Relaxed structures: P42/mnm ZnF2(110) on I41/amd ScVO4(101)

3 cells of ZnF2(110) on 2 of ScVO4(101), with [1-10] along [010]; the film is strained by +2.3% and −2.9% in the plane and +1.1% along its normal. The learned potential PET-MAD placed the film on the substrate, for up to three pairs of terminations. DFT then relaxed up to 6 Å on each side of the interface, with the rest of the substrate held and the rest of the film rigid, and the same atoms of each slab alone.

The interface (72 F, 64 O, 16 Sc, 16 V and 36 Zn atoms), relaxed in r2SCAN+rVV10:
204
Lattice="-4.0377 5.4402 0 -7.3299 -5.4402 0 0 0 51.2" pbc="T T F"
O -7.446 -3.023 6.801
O -9.096 -0.81 6.804
O -3.412 -0.81 6.804
O -5.799 2.417 6.801
Sc -6.025 -4.469 7.046
Sc -4.379 0.971 7.046
O -6.094 -0.301 7.316
O -0.411 -0.301 7.316
O -8.496 2.129 7.499
O -2.812 2.129 7.499
V -8.761 -2.283 7.569
V -3.078 -2.283 7.569
V -5.992 -0.227 8.961
V -0.309 -0.227 8.961
O -6.231 -4.625 9.052
O -4.585 0.815 9.052
O -8.622 -2.18 9.301
O -2.938 -2.18 9.301
O -5.814 -1.741 9.714
O -7.388 0.384 9.715
O -1.704 0.384 9.715
O -4.168 3.7 9.714
Sc -4.721 -3.502 10.026
Sc -3.075 1.938 10.026
Sc -7.65 -1.459 11.128
Sc -1.967 -1.459 11.128
O -6.631 -3.28 11.499
O -9.098 0.042 11.499
O -3.414 0.042 11.499
O -4.985 2.161 11.499
O -3.779 -2.805 11.729
O -2.133 2.635 11.729
O -6.151 -0.347 12.216
O -0.468 -0.347 12.216
V -6.429 -4.772 12.282
V -4.783 0.668 12.282
V -9.271 -2.663 13.417
V -3.587 -2.663 13.417
O -7.903 -1.647 13.483
O -2.219 -1.647 13.483
O -6.237 -4.629 13.97
O -4.591 0.811 13.97
O -4.955 -2.048 14.228
O -7.433 1.29 14.228
O -1.75 1.29 14.228
O -3.309 3.392 14.228
Sc -6.429 -0.553 14.552
Sc -0.746 -0.553 14.552
Sc -5.234 -3.884 15.687
Sc -3.587 1.556 15.687
O -6.707 -2.389 16.011
O -8.267 -0.288 16.011
O -2.583 -0.288 16.011
O -5.061 3.051 16.011
O -7.071 -5.248 16.269
O -5.425 0.192 16.269
O -3.76 -2.79 16.757
V -8.075 -1.775 16.823
V -2.392 -1.775 16.823
O -2.114 2.65 16.757
V -6.88 -5.106 17.958
O -5.511 -4.091 18.023
V -5.234 0.334 17.958
O -3.865 1.35 18.023
O -7.929 -1.661 18.531
O -2.232 -1.648 18.519
O -6.619 0.94 18.724
O -0.917 0.975 18.734
O -3.412 4.265 18.729
O -5.06 -1.158 18.758
Sc -8.055 2.456 19.11
Sc -2.382 2.462 19.151
Sc -6.922 -0.871 20.144
Sc -5.273 4.469 20.233
O -2.631 0.59 20.539
O -8.322 0.663 20.498
O -5.908 -2.661 20.593
O -4.158 2.703 20.551
O -6.995 3.053 20.866
O -8.778 -2.043 21.006
O -11.08 0.163 21.148
O -5.467 0.207 21.236
V -5.685 -4.206 21.285
V -4.022 1.187 21.326
V -6.871 3.229 22.583
O -5.502 4.301 22.554
V -8.626 -2.065 22.723
O -9.592 1.183 22.938
O -7.259 -1.099 23.02
O -3.899 1.28 22.979
O -4.242 -1.489 23.11
O -8.312 -3.619 23.169
Sc -11.331 0.015 23.23
Sc -5.599 -0.002 23.323
O -6.576 1.803 23.475
O -9.964 -1.493 23.796
F -7.564 -4.917 25.213
F -5.406 -2.713 25.167
F -2.696 -1.066 25.163
F -5.46 -0.019 25.572
Zn -9.828 -1.831 25.738
F -7.834 -2.023 26.11
F -2.9 1.609 26.079
Zn -3.996 -2.01 26.205
F -9.284 0.097 26.308
Zn -6.522 -3.662 26.388
Zn -7.355 -0.125 26.417
Zn -4.859 1.762 26.394
F -4.428 3.654 26.36
Zn -1.696 -0.051 26.457
F -6.862 1.817 26.525
F -7.793 -4.527 27.689
F -5.31 -2.685 27.693
F -3.033 -0.919 27.68
F -9.704 -1.968 28.329
F -7.168 -0.24 28.359
F -4.783 1.55 28.35
Zn -8.513 -1.082 29.644
F -9.699 0.597 29.625
F -7.261 2.398 29.64
Zn -3.579 2.589 29.631
F -4.848 4.21 29.601
Zn -7.692 -4.681 29.698
Zn -5.257 -2.849 29.686
F -7.276 -2.7 29.735
Zn -2.835 -1.042 29.689
Zn -6.048 0.76 29.735
F -2.384 0.932 29.714
F -4.838 -0.877 29.794
F -9.722 -1.951 31.004
F -7.279 -0.137 31.004
F -4.835 1.676 31.004
F -7.702 -4.671 31.699
F -5.259 -2.858 31.699
F -2.816 -1.044 31.699
Zn -6.482 -3.762 33.025
F -7.705 -2.125 33.025
Zn -9.723 -1.95 33.025
Zn -4.039 -1.949 33.025
F -5.262 -0.311 33.025
Zn -7.28 -0.136 33.025
Zn -1.596 -0.136 33.025
F -9.297 0.038 33.025
F -2.818 1.502 33.025
Zn -4.836 1.677 33.025
F -6.854 1.851 33.025
F -4.411 3.664 33.025
F -7.703 -4.671 34.35
F -5.26 -2.857 34.35
F -2.816 -1.044 34.35
F -9.721 -1.951 35.046
F -7.278 -0.138 35.046
F -4.835 1.676 35.046
Zn -7.704 -4.67 36.371
Zn -5.261 -2.856 36.371
F -7.279 -2.683 36.371
Zn -8.501 -1.042 36.371
Zn -2.818 -1.043 36.371
F -4.835 -0.869 36.371
F -9.724 0.595 36.371
Zn -6.058 0.771 36.371
F -2.392 0.944 36.371
F -7.281 2.409 36.371
Zn -3.614 2.585 36.371
F -4.837 4.222 36.371
F -9.722 -1.951 37.696
F -7.279 -0.137 37.696
F -4.835 1.676 37.696
F -7.702 -4.671 38.392
F -5.259 -2.858 38.392
F -2.816 -1.044 38.392
Zn -6.482 -3.763 39.68
F -7.7 -2.127 39.71
Zn -4.039 -1.95 39.68
F -5.257 -0.314 39.71
Zn -1.595 -0.137 39.68
F -9.306 0.037 39.713
F -2.814 1.5 39.71
F -6.863 1.851 39.713
F -4.419 3.664 39.713
Zn -9.724 -1.952 39.757
Zn -7.281 -0.138 39.757
Zn -4.837 1.675 39.757
F -7.702 -4.672 41.011
F -5.259 -2.858 41.011
F -2.816 -1.045 41.011
F -9.72 -1.951 41.768
F -7.277 -0.137 41.768
F -4.834 1.676 41.768
Zn -7.701 -4.669 42.984
Zn -5.258 -2.856 42.984
Zn -2.814 -1.042 42.984
F -7.228 -2.754 43.195
Zn -8.499 -1.043 43.207
F -4.785 -0.94 43.195
F -9.77 0.669 43.191
Zn -6.056 0.771 43.207
F -2.342 0.873 43.195
F -7.326 2.482 43.191
Zn -3.612 2.584 43.207
F -4.883 4.296 43.191
F -9.722 -1.948 44.377
F -7.279 -0.135 44.377
F -4.835 1.679 44.377

The strained slab of P42/mnm ZnF2(110) alone (72 F and 36 Zn atoms), relaxed in r2SCAN+rVV10:
108
Lattice="-4.0377 5.4402 0 -7.3299 -5.4402 0 0 0 33.6" pbc="T T F"
F -7.703 -4.663 7.121
F -5.26 -2.85 7.121
F -2.816 -1.036 7.121
Zn -6.479 -3.758 8.291
F -7.75 -2.046 8.302
Zn -4.036 -1.945 8.291
F -5.306 -0.233 8.302
Zn -1.593 -0.131 8.291
F -9.246 -0.028 8.304
F -2.863 1.581 8.302
F -6.803 1.785 8.304
F -4.36 3.599 8.304
Zn -9.719 -1.943 8.512
Zn -7.276 -0.13 8.512
Zn -4.832 1.683 8.512
F -7.701 -4.665 9.729
F -5.258 -2.852 9.729
F -2.814 -1.038 9.729
F -9.72 -1.947 10.486
F -7.276 -0.134 10.486
F -4.833 1.679 10.486
Zn -7.702 -4.667 11.74
Zn -5.259 -2.853 11.74
Zn -2.816 -1.04 11.74
F -7.283 -2.678 11.786
Zn -8.499 -1.039 11.818
F -4.84 -0.865 11.786
F -9.716 0.598 11.786
Zn -6.055 0.774 11.818
F -2.397 0.949 11.786
F -7.273 2.412 11.786
Zn -3.612 2.588 11.818
F -4.829 4.225 11.786
F -9.72 -1.946 13.105
F -7.277 -0.133 13.105
F -4.834 1.681 13.105
F -7.701 -4.667 13.801
F -5.258 -2.853 13.801
F -2.814 -1.04 13.801
Zn -6.481 -3.758 15.127
F -7.704 -2.12 15.127
Zn -9.722 -1.945 15.127
Zn -4.037 -1.944 15.127
F -5.26 -0.307 15.127
Zn -7.278 -0.132 15.127
Zn -1.594 -0.131 15.127
F -9.296 0.042 15.127
F -2.817 1.506 15.127
Zn -4.835 1.682 15.127
F -6.853 1.855 15.127
F -4.409 3.669 15.127
F -7.702 -4.666 16.452
F -5.258 -2.853 16.452
F -2.815 -1.039 16.452
F -9.72 -1.947 17.148
F -7.276 -0.133 17.148
F -4.833 1.68 17.148
Zn -7.703 -4.665 18.473
Zn -5.259 -2.852 18.473
F -7.277 -2.678 18.473
Zn -8.499 -1.038 18.473
Zn -2.816 -1.038 18.473
F -4.834 -0.865 18.473
F -9.722 0.6 18.473
Zn -6.056 0.776 18.473
F -2.39 0.949 18.473
F -7.279 2.413 18.473
Zn -3.613 2.589 18.473
F -4.836 4.227 18.473
F -9.72 -1.946 19.798
F -7.277 -0.133 19.798
F -4.834 1.681 19.798
F -7.701 -4.667 20.494
F -5.258 -2.853 20.494
F -2.814 -1.04 20.494
Zn -6.48 -3.759 21.781
F -7.699 -2.123 21.812
Zn -4.037 -1.946 21.781
F -5.255 -0.309 21.812
Zn -1.594 -0.132 21.781
F -9.304 0.042 21.815
F -2.812 1.504 21.812
F -6.861 1.855 21.815
F -4.418 3.668 21.815
Zn -9.722 -1.947 21.859
Zn -7.279 -0.134 21.859
Zn -4.836 1.68 21.859
F -7.701 -4.667 23.113
F -5.258 -2.854 23.113
F -2.814 -1.04 23.113
F -9.719 -1.946 23.87
F -7.276 -0.133 23.87
F -4.832 1.681 23.87
Zn -7.7 -4.665 25.086
Zn -5.256 -2.851 25.086
Zn -2.813 -1.038 25.086
F -7.227 -2.749 25.297
Zn -8.497 -1.038 25.309
F -4.784 -0.936 25.297
F -9.768 0.673 25.293
Zn -6.054 0.775 25.309
F -2.34 0.878 25.297
F -7.325 2.487 25.293
Zn -3.611 2.588 25.309
F -4.882 4.3 25.293
F -9.721 -1.943 26.479
F -7.277 -0.13 26.479
F -4.834 1.683 26.479
